Relaxed crystal structures

LiFeSiO4 (R3), relaxed in r2SCAN+U:
{"group": "R3", "cell": {"a": 13.762, "c": 9.201}, "sites": [["Li", "9b", 0.0169, 0.2058, 0.0844], ["Li", "9b", -0.0223, -0.2128, -0.418], ["Fe", "9b", 0.0191, 0.2153, 0.4166], ["Fe", "9b", -0.0166, -0.2104, -0.0846], ["Si", "9b", 0.2121, 0.1962, 0.2509], ["Si", "9b", -0.2122, -0.1968, -0.2493], ["O", "9b", 0.1039, 0.2147, 0.2582], ["O", "9b", -0.1049, -0.2175, -0.2443], ["O", "9b", 0.3246, 0.3201, 0.2514], ["O", "9b", -0.3251, -0.3204, -0.2483], ["O", "9b", 0.2118, 0.1241, 0.392], ["O", "9b", -0.2075, -0.1304, -0.3991], ["O", "9b", 0.2043, 0.1308, 0.0993], ["O", "9b", -0.2064, -0.1251, -0.1059]]}

Cs8Fe8SnGe15O48 (P1), relaxed in r2SCAN+U:
{"group": "P1", "cell": {"a": 12.469, "b": 12.449, "c": 12.192, "alpha": 110.66, "beta": 111.38, "gamma": 107.16}, "sites": [["Cs", "1a", 0.106, 0.365, 0.477], ["Cs", "1a", 0.8927, 0.6136, 0.501], ["Cs", "1a", 0.6392, 0.1154, 0.7412], ["Cs", "1a", 0.3699, 0.8954, 0.2537], ["Cs", "1a", 0.1465, 0.3822, 0.0086], ["Cs", "1a", 0.3697, 0.1266, 0.9714], ["Cs", "1a", 0.6017, 0.6276, 0.7388], ["Cs", "1a", 0.883, 0.8552, 0.2363], ["Sn", "1a", 0.1622, 0.1005, 0.1701], ["Ge", "1a", 0.9225, 0.9721, 0.794], ["Ge", "1a", 0.8902, 0.0811, 0.0694], ["Ge", "1a", 0.0033, 0.795, 0.8936], ["Ge", "1a", 0.072, 0.6374, 0.2844], ["Ge", "1a", 0.3325, 0.7552, 0.685], ["Ge", "1a", 0.3543, 0.6561, 0.4113], ["Ge", "1a", 0.24, 0.927, 0.5696], ["Ge", "1a", 0.3537, 0.356, 0.7789], ["Ge", "1a", 0.5773, 0.5723, 0.2162], ["Ge", "1a", 0.6452, 0.4424, 0.9961], ["Ge", "1a", 0.4381, 0.6455, -0.0009], ["Ge", "1a", 0.8966, 0.388, 0.7028], ["Ge", "1a", 0.6849, 0.1781, 0.2734], ["Ge", "1a", 0.6054, 0.3087, 0.4872], ["Ge", "1a", 0.81, 0.0949, 0.4912], ["Fe", "1a", 0.3672, 0.1668, 0.5152], ["Fe", "1a", 0.6514, 0.8418, 0.4861], ["Fe", "1a", 0.8307, 0.3408, 0.1642], ["Fe", "1a", 0.1615, 0.624, 0.8021], ["Fe", "1a", 0.8794, 0.5778, 0.9597], ["Fe", "1a", 0.5985, 0.9014, 0.0113], ["Fe", "1a", 0.4268, 0.3988, 0.3019], ["Fe", "1a", 0.089, 0.1056, 0.6758], ["O", "1a", 0.0308, 0.1237, 0.2198], ["O", "1a", 0.9161, 0.8198, 0.7608], ["O", "1a", 0.9649, 0.0504, 0.9693], ["O", "1a", 0.145, 0.9424, 0.0323], ["O", "1a", 0.2183, 0.6507, 0.2874], ["O", "1a", 0.3451, 0.9024, 0.6911], ["O", "1a", 0.3209, 0.6449, 0.5364], ["O", "1a", 0.1058, 0.7711, 0.4329], ["O", "1a", 0.2693, 0.0981, 0.3299], ["O", "1a", 0.7699, 0.94, 0.6788], ["O", "1a", 0.8588, 0.2066, 0.0706], ["O", "1a", 0.0501, 0.6875, 0.8203], ["O", "1a", 0.9824, 0.6502, 0.1485], ["O", "1a", 0.4771, 0.7994, 0.8241], ["O", "1a", 0.3656, 0.5191, 0.3316], ["O", "1a", 0.174, 0.0094, 0.6449], ["O", "1a", 0.5453, 0.2316, 0.5617], ["O", "1a", 0.6617, 0.9597, 0.423], ["O", "1a", 0.7779, 0.3204, 0.2844], ["O", "1a", 0.0404, 0.443, 0.7005], ["O", "1a", 0.7026, 0.51, 0.9138], ["O", "1a", 0.5863, 0.7851, 0.0768], ["O", "1a", 0.5153, 0.4248, 0.2098], ["O", "1a", 0.2101, 0.2853, 0.7765], ["O", "1a", 0.338, 0.0154, 0.5293], ["O", "1a", 0.4901, 0.8017, 0.4767], ["O", "1a", 0.9905, 0.4983, 0.2844], ["O", "1a", 0.1932, 0.6633, 0.6782], ["O", "1a", 0.8981, 0.7248, 0.9396], ["O", "1a", 0.7601, 0.9399, 0.0204], ["O", "1a", 0.272, 0.2416, 0.1638], ["O", "1a", 0.0539, 0.0815, 0.8046], ["O", "1a", 0.3332, 0.2914, 0.6169], ["O", "1a", 0.6721, 0.7056, 0.3841], ["O", "1a", 0.7059, 0.3399, 0.0226], ["O", "1a", 0.3072, 0.6777, 0.9678], ["O", "1a", 0.9178, 0.4547, 0.8654], ["O", "1a", 0.5844, 0.0466, 0.1045], ["O", "1a", 0.537, 0.4069, 0.4612], ["O", "1a", 0.9375, 0.0574, 0.519], ["O", "1a", 0.4085, 0.5258, 0.8425], ["O", "1a", 0.6839, 0.5729, 0.1515], ["O", "1a", 0.4729, 0.3369, 0.8924], ["O", "1a", 0.4438, 0.5824, 0.1092], ["O", "1a", 0.8365, 0.2181, 0.6427], ["O", "1a", 0.5739, 0.1891, 0.3289], ["O", "1a", 0.7787, 0.411, 0.5917], ["O", "1a", 0.8038, 0.15, 0.3751]]}

Cs7Fe8Ge15O44(AsO4) (P1), relaxed in r2SCAN+U:
{"group": "P1", "cell": {"a": 12.391, "b": 12.238, "c": 12.331, "alpha": 110.85, "beta": 111.33, "gamma": 106.39}, "sites": [["Cs", "1a", 0.106, 0.365, 0.477], ["Cs", "1a", 0.8988, 0.6354, 0.5185], ["Cs", "1a", 0.6316, 0.1033, 0.7237], ["Cs", "1a", 0.1546, 0.4082, 0.0164], ["Cs", "1a", 0.3656, 0.1148, 0.9702], ["Cs", "1a", 0.6169, 0.6398, 0.7528], ["Cs", "1a", 0.8765, 0.8517, 0.238], ["As", "1a", 0.1825, 0.1029, 0.189], ["Ge", "1a", 0.9171, 0.996, 0.7991], ["Ge", "1a", 0.8928, 0.0898, 0.0671], ["Ge", "1a", 0.0123, 0.816, 0.9139], ["Ge", "1a", 0.0726, 0.6479, 0.3004], ["Ge", "1a", 0.3406, 0.7581, 0.6892], ["Ge", "1a", 0.359, 0.6625, 0.4195], ["Ge", "1a", 0.2392, 0.9355, 0.5765], ["Ge", "1a", 0.3627, 0.3583, 0.7841], ["Ge", "1a", 0.5694, 0.5586, 0.2053], ["Ge", "1a", 0.6506, 0.4315, 0.9927], ["Ge", "1a", 0.4424, 0.6487, -0.0016], ["Ge", "1a", 0.895, 0.3945, 0.7024], ["Ge", "1a", 0.6875, 0.1902, 0.2813], ["Ge", "1a", 0.6066, 0.317, 0.4921], ["Ge", "1a", 0.816, 0.1017, 0.4902], ["Fe", "1a", 0.3697, 0.1724, 0.519], ["Fe", "1a", 0.6484, 0.8369, 0.4677], ["Fe", "1a", 0.8372, 0.3554, 0.188], ["Fe", "1a", 0.1633, 0.6372, 0.8047], ["Fe", "1a", 0.8888, 0.5799, 0.9713], ["Fe", "1a", 0.6055, 0.9122, 0.018], ["Fe", "1a", 0.4233, 0.4012, 0.3045], ["Fe", "1a", 0.0953, 0.1195, 0.6903], ["O", "1a", 0.0358, 0.085, 0.1754], ["O", "1a", 0.9094, 0.8529, 0.807], ["O", "1a", 0.9074, 0.1, 0.9348], ["O", "1a", 0.156, 0.9711, 0.0529], ["O", "1a", 0.2207, 0.6627, 0.3091], ["O", "1a", 0.3467, 0.9015, 0.6838], ["O", "1a", 0.3397, 0.6472, 0.5494], ["O", "1a", 0.0978, 0.7895, 0.4354], ["O", "1a", 0.2637, 0.1031, 0.329], ["O", "1a", 0.7801, 0.9418, 0.6504], ["O", "1a", 0.9048, 0.2359, 0.1691], ["O", "1a", 0.0738, 0.7346, 0.8303], ["O", "1a", 0.9762, 0.6406, 0.1541], ["O", "1a", 0.4843, 0.813, 0.8334], ["O", "1a", 0.3557, 0.5172, 0.3233], ["O", "1a", 0.1823, 0.0202, 0.666], ["O", "1a", 0.5454, 0.2431, 0.568], ["O", "1a", 0.6728, 0.9566, 0.4078], ["O", "1a", 0.7646, 0.3411, 0.2948], ["O", "1a", 0.0348, 0.4574, 0.696], ["O", "1a", 0.71, 0.5084, 0.9178], ["O", "1a", 0.5894, 0.7902, 0.0769], ["O", "1a", 0.492, 0.4086, 0.194], ["O", "1a", 0.2226, 0.2986, 0.7912], ["O", "1a", 0.3361, 0.0251, 0.5364], ["O", "1a", 0.4996, 0.8028, 0.4841], ["O", "1a", 0.9921, 0.5168, 0.3134], ["O", "1a", 0.1994, 0.6661, 0.6794], ["O", "1a", 0.9214, 0.7374, 0.9653], ["O", "1a", 0.7665, 0.947, 0.022], ["O", "1a", 0.2605, 0.2342, 0.1832], ["O", "1a", 0.0617, 0.0958, 0.8198], ["O", "1a", 0.3298, 0.2922, 0.6181], ["O", "1a", 0.6637, 0.689, 0.3723], ["O", "1a", 0.7211, 0.3339, 0.0247], ["O", "1a", 0.3043, 0.6706, 0.9566], ["O", "1a", 0.9286, 0.463, 0.8682], ["O", "1a", 0.5962, 0.0626, 0.1128], ["O", "1a", 0.5332, 0.4141, 0.4629], ["O", "1a", 0.9554, 0.0796, 0.5305], ["O", "1a", 0.429, 0.5311, 0.8514], ["O", "1a", 0.6794, 0.5551, 0.1461], ["O", "1a", 0.4793, 0.3235, 0.8816], ["O", "1a", 0.4444, 0.5804, 0.1031], ["O", "1a", 0.8311, 0.2217, 0.6366], ["O", "1a", 0.5765, 0.1961, 0.3384], ["O", "1a", 0.7769, 0.4272, 0.6041], ["O", "1a", 0.8125, 0.1664, 0.3818]]}

Cs8Fe8SnSi15O48 (P1), relaxed in r2SCAN+U:
{"group": "P1", "cell": {"a": 12.055, "b": 12.044, "c": 12.061, "alpha": 110.55, "beta": 110.49, "gamma": 107.25}, "sites": [["Cs", "1a", 0.106, 0.365, 0.477], ["Cs", "1a", 0.8861, 0.6207, 0.5336], ["Cs", "1a", 0.6362, 0.1031, 0.7492], ["Cs", "1a", 0.368, 0.8811, 0.2661], ["Cs", "1a", 0.1361, 0.3694, 0.0408], ["Cs", "1a", 0.3524, 0.1037, 0.981], ["Cs", "1a", 0.6191, 0.6397, 0.7675], ["Cs", "1a", 0.8827, 0.8469, 0.2486], ["Sn", "1a", 0.3488, 0.3464, 0.7936], ["Si", "1a", 0.1765, 0.0897, 0.1999], ["Si", "1a", 0.896, 0.9552, 0.8053], ["Si", "1a", 0.8993, 0.0859, 0.0821], ["Si", "1a", 0.0172, 0.8092, 0.9319], ["Si", "1a", 0.0752, 0.6376, 0.3152], ["Si", "1a", 0.3464, 0.7696, 0.712], ["Si", "1a", 0.3549, 0.6465, 0.4401], ["Si", "1a", 0.2311, 0.9216, 0.5794], ["Si", "1a", 0.5662, 0.5561, 0.2126], ["Si", "1a", 0.648, 0.4219, 0.0101], ["Si", "1a", 0.438, 0.6459, 0.0141], ["Si", "1a", 0.8954, 0.3825, 0.7172], ["Si", "1a", 0.6866, 0.1807, 0.3035], ["Si", "1a", 0.6132, 0.313, 0.5126], ["Si", "1a", 0.8081, 0.0952, 0.5051], ["Fe", "1a", 0.3542, 0.1534, 0.5166], ["Fe", "1a", 0.6464, 0.8236, 0.4812], ["Fe", "1a", 0.8375, 0.3459, 0.2002], ["Fe", "1a", 0.1669, 0.6331, 0.8242], ["Fe", "1a", 0.8931, 0.5651, 0.9861], ["Fe", "1a", 0.6038, 0.917, 0.0384], ["Fe", "1a", 0.4252, 0.3922, 0.3281], ["Fe", "1a", 0.069, 0.0882, 0.6885], ["O", "1a", 0.0383, 0.0955, 0.1842], ["O", "1a", 0.9103, 0.8312, 0.8242], ["O", "1a", 0.89, 0.0538, 0.9347], ["O", "1a", 0.1379, 0.9573, 0.0625], ["O", "1a", 0.2146, 0.633, 0.3362], ["O", "1a", 0.3154, 0.8849, 0.6876], ["O", "1a", 0.365, 0.6818, 0.588], ["O", "1a", 0.1101, 0.7813, 0.4372], ["O", "1a", 0.2401, 0.071, 0.3287], ["O", "1a", 0.7561, 0.8881, 0.6667], ["O", "1a", 0.9079, 0.2313, 0.1499], ["O", "1a", 0.0858, 0.7398, 0.8591], ["O", "1a", 0.0034, 0.6278, 0.1702], ["O", "1a", 0.4863, 0.8466, 0.8538], ["O", "1a", 0.3517, 0.5033, 0.3783], ["O", "1a", 0.1639, 0.0009, 0.6448], ["O", "1a", 0.536, 0.2327, 0.5675], ["O", "1a", 0.6684, 0.9691, 0.4513], ["O", "1a", 0.7728, 0.3182, 0.3135], ["O", "1a", 0.0278, 0.4543, 0.7117], ["O", "1a", 0.7138, 0.5014, 0.9471], ["O", "1a", 0.5744, 0.7845, 0.0875], ["O", "1a", 0.4868, 0.4234, 0.214], ["O", "1a", 0.194, 0.2719, 0.8093], ["O", "1a", 0.3353, 0.0114, 0.5521], ["O", "1a", 0.4734, 0.7657, 0.4544], ["O", "1a", 0.9836, 0.5195, 0.3271], ["O", "1a", 0.2221, 0.6659, 0.7071], ["O", "1a", 0.9315, 0.7218, 0.9756], ["O", "1a", 0.7763, 0.9659, 0.0621], ["O", "1a", 0.2779, 0.2188, 0.2091], ["O", "1a", 0.0252, 0.0452, 0.8066], ["O", "1a", 0.3107, 0.2794, 0.6067], ["O", "1a", 0.6644, 0.6887, 0.3642], ["O", "1a", 0.7166, 0.3328, 0.0439], ["O", "1a", 0.3062, 0.6666, 0.9852], ["O", "1a", 0.9213, 0.4384, 0.8717], ["O", "1a", 0.5868, 0.0583, 0.1466], ["O", "1a", 0.5603, 0.4141, 0.4839], ["O", "1a", 0.9287, 0.0569, 0.5311], ["O", "1a", 0.4179, 0.5409, 0.8685], ["O", "1a", 0.6624, 0.5332, 0.1484], ["O", "1a", 0.4879, 0.3139, 0.8989], ["O", "1a", 0.4521, 0.578, 0.1117], ["O", "1a", 0.8438, 0.2199, 0.6483], ["O", "1a", 0.5925, 0.201, 0.3707], ["O", "1a", 0.775, 0.4048, 0.626], ["O", "1a", 0.7931, 0.1436, 0.392]]}

Cs8Fe8SnSi15O48 (P1), relaxed in r2SCAN+U:
{"group": "P1", "cell": {"a": 12.021, "b": 12.124, "c": 11.601, "alpha": 109.12, "beta": 107.31, "gamma": 109.91}, "sites": [["Cs", "1a", 0.106, 0.365, 0.477], ["Cs", "1a", 0.8135, 0.5693, 0.4661], ["Cs", "1a", 0.5975, 0.0877, 0.7185], ["Cs", "1a", 0.3294, 0.8458, 0.2215], ["Cs", "1a", 0.1031, 0.356, 0.0054], ["Cs", "1a", 0.3873, 0.1427, 1.0119], ["Cs", "1a", 0.6081, 0.6419, 0.7655], ["Cs", "1a", 0.8619, 0.8509, 0.2287], ["Sn", "1a", 0.0791, 0.0914, 0.657], ["Si", "1a", 0.1363, 0.096, 0.1795], ["Si", "1a", 0.8751, 0.9073, 0.747], ["Si", "1a", 0.8448, 0.0391, 0.0157], ["Si", "1a", 0.0419, 0.8349, 0.9281], ["Si", "1a", 0.0669, 0.6042, 0.2899], ["Si", "1a", 0.3269, 0.8001, 0.7145], ["Si", "1a", 0.359, 0.6696, 0.4492], ["Si", "1a", 0.1578, 0.8629, 0.5333], ["Si", "1a", 0.5361, 0.5444, 0.1801], ["Si", "1a", 0.643, 0.4234, -0.0168], ["Si", "1a", 0.378, 0.5882, -0.0539], ["Si", "1a", 0.8625, 0.3933, 0.7067], ["Si", "1a", 0.66, 0.1663, 0.2863], ["Si", "1a", 0.5658, 0.2926, 0.4967], ["Si", "1a", 0.821, 0.1263, 0.5182], ["Fe", "1a", 0.2827, 0.0975, 0.4729], ["Fe", "1a", 0.6465, 0.811, 0.4505], ["Fe", "1a", 0.8127, 0.3038, 0.1308], ["Fe", "1a", 0.1394, 0.625, 0.8035], ["Fe", "1a", 0.9043, 0.5986, 0.9948], ["Fe", "1a", 0.5581, 0.9015, 0.0163], ["Fe", "1a", 0.3974, 0.409, 0.3499], ["Fe", "1a", 0.3455, 0.3202, 0.7788], ["O", "1a", -0.0122, 0.0818, 0.1365], ["O", "1a", 0.9554, 0.8282, 0.7843], ["O", "1a", 0.8281, -0.0489, 0.865], ["O", "1a", 0.1334, 0.9936, 0.0437], ["O", "1a", 0.2187, 0.6307, 0.3273], ["O", "1a", 0.2489, 0.8834, 0.6826], ["O", "1a", 0.3782, 0.7644, 0.5987], ["O", "1a", 0.068, 0.7031, 0.4269], ["O", "1a", 0.1682, 0.053, 0.2975], ["O", "1a", 0.7445, 0.7998, 0.6015], ["O", "1a", 0.8378, 0.1709, 0.0224], ["O", "1a", 0.1434, 0.7802, 0.9104], ["O", "1a", 0.0205, 0.6407, 0.1694], ["O", "1a", 0.456, 0.904, 0.8614], ["O", "1a", 0.3589, 0.5359, 0.447], ["O", "1a", 0.0502, -0.0873, 0.5454], ["O", "1a", 0.4629, 0.1804, 0.5138], ["O", "1a", 0.7049, 0.986, 0.4795], ["O", "1a", 0.7221, 0.2633, 0.2293], ["O", "1a", -0.0324, 0.4805, 0.6691], ["O", "1a", 0.7317, 0.553, 0.9754], ["O", "1a", 0.498, 0.7345, 0.0036], ["O", "1a", 0.4717, 0.4571, 0.2444], ["O", "1a", 0.2277, 0.2342, 0.8363], ["O", "1a", 0.2521, -0.0619, 0.4797], ["O", "1a", 0.4727, 0.7562, 0.422], ["O", "1a", 0.9783, 0.454, 0.2573], ["O", "1a", 0.2291, 0.6635, 0.7032], ["O", "1a", 0.9432, 0.7531, 0.9743], ["O", "1a", 0.7306, 0.9461, 0.0385], ["O", "1a", 0.242, 0.2458, 0.2263], ["O", "1a", -0.0342, 0.0396, 0.7462], ["O", "1a", 0.2279, 0.1817, 0.5946], ["O", "1a", 0.6463, 0.6966, 0.2957], ["O", "1a", 0.7207, 0.3411, 0.0047], ["O", "1a", 0.2382, 0.5862, 0.9279], ["O", "1a", 0.9136, 0.4639, 0.8697], ["O", "1a", 0.5528, 0.0165, 0.1656], ["O", "1a", 0.5201, 0.4009, 0.4863], ["O", "1a", 0.9591, 0.1251, 0.5325], ["O", "1a", 0.3619, 0.4852, 0.8025], ["O", "1a", 0.6123, 0.4747, 0.1136], ["O", "1a", 0.5044, 0.3191, 0.8437], ["O", "1a", 0.4161, 0.5358, 0.0589], ["O", "1a", 0.8472, 0.2433, 0.6605], ["O", "1a", 0.579, 0.2218, 0.3586], ["O", "1a", 0.715, 0.3753, 0.6271], ["O", "1a", 0.7825, 0.1703, 0.3998]]}

CsFeSi2O6 (P1), relaxed in r2SCAN+U:
{"group": "P1", "cell": {"a": 11.967, "b": 11.95, "c": 11.908, "alpha": 110.09, "beta": 107.91, "gamma": 109.2}, "sites": [["Cs", "1a", 0.106, 0.365, 0.477], ["Cs", "1a", 0.8421, 0.5827, 0.487], ["Cs", "1a", 0.5884, 0.0946, 0.7286], ["Cs", "1a", 0.3557, 0.8599, 0.2383], ["Cs", "1a", 0.1091, 0.3685, 0.0217], ["Cs", "1a", 0.3707, 0.1369, 1.0082], ["Cs", "1a", 0.6097, 0.6277, 0.7703], ["Cs", "1a", 0.8423, 0.854, 0.2455], ["Si", "1a", 0.0658, 0.0912, 0.6824], ["Si", "1a", 0.1231, 0.0849, 0.1993], ["Si", "1a", 0.893, 0.9148, 0.767], ["Si", "1a", 0.8448, 0.04, 0.0234], ["Si", "1a", 0.0435, 0.8343, 0.9448], ["Si", "1a", 0.0811, 0.642, 0.3014], ["Si", "1a", 0.3077, 0.7996, 0.7252], ["Si", "1a", 0.3647, 0.688, 0.4775], ["Si", "1a", 0.1641, 0.8981, 0.5571], ["Si", "1a", 0.5148, 0.5316, 0.1906], ["Si", "1a", 0.6333, 0.4156, -0.0016], ["Si", "1a", 0.3822, 0.6001, -0.0266], ["Si", "1a", 0.8495, 0.3926, 0.7244], ["Si", "1a", 0.7052, 0.19, 0.3162], ["Si", "1a", 0.578, 0.3, 0.4999], ["Si", "1a", 0.8317, 0.1259, 0.5381], ["Fe", "1a", 0.2992, 0.1202, 0.478], ["Fe", "1a", 0.6517, 0.8067, 0.4739], ["Fe", "1a", 0.831, 0.3203, 0.1514], ["Fe", "1a", 0.133, 0.622, 0.8149], ["Fe", "1a", 0.9053, 0.603, 1.0102], ["Fe", "1a", 0.5526, 0.9122, 0.0249], ["Fe", "1a", 0.3863, 0.4058, 0.359], ["Fe", "1a", 0.3507, 0.3244, 0.7669], ["O", "1a", -0.0304, 0.0615, 0.1501], ["O", "1a", 0.9756, 0.837, 0.8036], ["O", "1a", 0.8511, -0.0313, 0.8831], ["O", "1a", 0.1301, 0.9945, 0.0652], ["O", "1a", 0.235, 0.6684, 0.3584], ["O", "1a", 0.2276, 0.8811, 0.6883], ["O", "1a", 0.3723, 0.7687, 0.6235], ["O", "1a", 0.0672, 0.7462, 0.4228], ["O", "1a", 0.1512, 0.0302, 0.305], ["O", "1a", 0.7628, 0.8059, 0.6228], ["O", "1a", 0.8584, 0.1853, 0.0461], ["O", "1a", 0.1495, 0.7813, 0.9388], ["O", "1a", 0.0509, 0.6732, 0.1777], ["O", "1a", 0.4287, 0.9041, 0.8775], ["O", "1a", 0.3564, 0.5442, 0.4557], ["O", "1a", 0.0611, -0.0431, 0.5762], ["O", "1a", 0.463, 0.1608, 0.4707], ["O", "1a", 0.7207, 0.9751, 0.4839], ["O", "1a", 0.7973, 0.2943, 0.2854], ["O", "1a", -0.046, 0.4835, 0.6913], ["O", "1a", 0.7443, 0.5547, 1.0198], ["O", "1a", 0.4896, 0.7591, 0.0425], ["O", "1a", 0.4286, 0.4286, 0.2278], ["O", "1a", 0.2148, 0.2121, 0.7912], ["O", "1a", 0.2808, -0.0063, 0.5417], ["O", "1a", 0.4924, 0.7857, 0.4752], ["O", "1a", 0.9858, 0.4886, 0.2595], ["O", "1a", 0.2045, 0.658, 0.7037], ["O", "1a", 0.9266, 0.7428, 0.9655], ["O", "1a", 0.7094, 0.9369, 0.0114], ["O", "1a", 0.2248, 0.2432, 0.2612], ["O", "1a", -0.0114, 0.047, 0.7645], ["O", "1a", 0.2973, 0.2674, 0.5879], ["O", "1a", 0.6375, 0.6734, 0.3224], ["O", "1a", 0.6946, 0.3204, 0.0271], ["O", "1a", 0.2289, 0.5726, 0.925], ["O", "1a", 0.901, 0.4525, 0.8848], ["O", "1a", 0.5818, 0.0527, 0.1822], ["O", "1a", 0.5267, 0.4049, 0.4827], ["O", "1a", 0.9815, 0.1398, 0.5909], ["O", "1a", 0.3979, 0.5086, 0.8504], ["O", "1a", 0.5776, 0.4569, 0.1076], ["O", "1a", 0.5089, 0.3193, 0.8463], ["O", "1a", 0.4096, 0.558, 0.093], ["O", "1a", 0.8276, 0.2362, 0.6612], ["O", "1a", 0.6441, 0.2668, 0.4], ["O", "1a", 0.7025, 0.3821, 0.6552], ["O", "1a", 0.8077, 0.1592, 0.4141]]}
